Relaxed structures: In0.6875Ga0.3125As/In0.3125Al0.6875As on In0.75Al0.25As(001)

Each layer is strained to the substrate's lattice, and an alloy is one quasirandom cell.

A superlattice of the two layers (Al15As48Ga6In27), relaxed in r2SCAN:
96
Lattice="8.4584 0 0 0 8.4584 0 0 0 34.5377" pbc="T T T"
In 0.032 4.249 0.734
In 4.198 4.247 0.739
In 0.027 8.443 0.749
Ga 4.198 8.446 0.752
As 6.233 0.015 2.157
As 6.345 4.214 2.209
As 2.224 8.444 2.231
As 2.114 4.245 2.289
In 6.304 6.346 3.702
In 2.154 2.112 3.782
In 6.302 2.113 3.757
In 2.157 6.349 3.809
As 8.422 6.355 5.222
As 8.45 2.106 5.258
As 4.272 6.245 5.345
As 4.236 2.221 5.379
In 8.428 4.249 6.777
Ga 4.255 4.253 6.797
In 4.255 8.446 6.773
In 8.424 8.441 6.771
As 2.215 4.328 8.191
As 2.111 8.362 8.243
As 6.339 0.003 8.338
As 6.239 4.228 8.286
In 2.144 2.119 9.634
Ga 6.305 2.111 9.645
Ga 2.149 6.346 9.623
Ga 6.311 6.348 9.636
As 0.001 6.331 10.91
As 8.353 2.125 10.992
As 4.231 6.434 11.017
As 4.326 2.02 11.098
In 4.256 4.247 12.489
In 8.427 4.25 12.492
Ga 4.256 8.438 12.485
In 8.433 8.436 12.491
As 2.227 0.008 13.895
As 2.115 4.215 13.967
As 6.339 4.246 14.044
As 6.23 8.434 13.965
In 2.16 2.101 15.495
In 6.297 2.099 15.524
In 2.159 6.351 15.451
In 6.294 6.354 15.563
As 0.01 2.087 16.986
As 0.037 6.369 16.965
As 4.216 2.209 17.128
As 4.182 6.244 17.108
In 0.036 4.24 18.483
Al 4.197 4.239 18.537
In 0.04 8.445 18.532
In 4.192 8.445 18.54
As 6.26 4.322 19.893
As 2.201 4.222 20.022
As 6.349 8.366 19.999
As 2.114 0.004 20.132
Al 6.334 6.322 21.331
Al 2.128 2.133 21.402
In 6.335 2.14 21.371
Al 2.128 6.323 21.382
As 4.254 6.339 22.695
As 8.437 6.327 22.676
As 0.092 2.121 22.802
As 4.139 2.114 22.822
Al 4.237 4.26 24.057
Al 8.453 4.257 24.054
Al 4.236 8.423 24.063
Al 8.454 8.421 24.061
As 2.116 4.339 25.319
As 6.334 -0.001 25.421
As 6.346 4.227 25.387
As 2.125 8.349 25.355
Al 2.13 6.322 26.743
Al 6.332 6.322 26.739
In 2.133 2.135 26.752
Al 6.331 2.135 26.754
As 0.01 6.325 28.008
As 8.359 2.129 28.133
As 4.223 6.237 28.08
As 4.335 2.218 28.203
In 0.005 4.27 29.638
Al 4.237 4.268 29.588
In 0.005 8.416 29.576
In 4.232 8.419 29.563
As 6.225 4.355 31.041
As 2.244 4.237 31.079
As 6.343 8.343 31.077
As 2.123 8.457 31.115
Al 2.154 2.11 32.415
In 6.309 2.118 32.438
Al 2.151 6.353 32.425
Al 6.309 6.352 32.472
As 0.014 6.339 33.697
As 0.113 2.123 33.767
As 4.215 6.446 33.818
As 4.119 2.017 33.885
